Crystal record: CdTi4P4S (I4/mmm)

The formula and the starting structure were drawn at random, so another structure may well be more stable.

How was it computed?
PBEsol: plane-wave DFT (VASP), gave the structure
MACE-MPA-0: machine-learned potential, relaxed for itself

Computing times, on virtual CPUs of a shared server
Method | k-points | One run
PBEsol (VASP) | 7×7×7 | not given
TPSS (Quantum ESPRESSO) | 7×7×7 | 6.3 min on 6 CPUs
MACE-MPA-0 | n/a | under 1 s on 1 CPU
One run is the wall time to compute the 10-atom cell from scratch, at fixed geometry with those k-points, plus any analysis of its bands, orbitals and charges, which differs between methods.

A machine-learned potential finds that this structure, once disturbed, distorts and gains at least 35 meV per atom. The density of states is a broadened average over interpolated bands, and can be 20% or more from the value at the Fermi level itself. The formation energy's elemental references include orthorhombic P and the S8 molecule.

Where are the atoms?
data_CdTi4P4S
_symmetry_space_group_name_H-M 'I4/mmm'
_symmetry_Int_Tables_number 139
_cell_length_a 8.63
_cell_length_b 8.63
_cell_length_c 4.959
_cell_angle_alpha 90
_cell_angle_beta 90
_cell_angle_gamma 90
loop_
_atom_site_label
_atom_site_fract_x
_atom_site_fract_y
_atom_site_fract_z
P1 0.2008 0.5 0
S1 0 0 0
Ti1 0 0.3101 0
Cd1 0 0 0.5

What does the calculation predict?
Property | PBEsol | MACE-MPA-0
Formation energy (eV/atom) | −0.634 | −0.656
Volume per atom (Å³) | 18.46 | 19.28
Bulk modulus (GPa) | n/a | 64
Density of states at E_F (states/eV per atom) | 0.75 | n/a
Shear modulus (GPa) | n/a | 20
Highest phonon at Γ (cm⁻¹) | n/a | 338

It has no band gap in PBEsol, and the states at the Fermi level are mainly Ti d. Local-orbital PBEsol in the program SIESTA disagrees on the bulk modulus, giving 85 GPa.

What is known of its stability?
At 0 K, local-orbital PBEsol in the program SIESTA finds it unstable, with imaginary vibration at the zone centre (down to 73i cm⁻¹).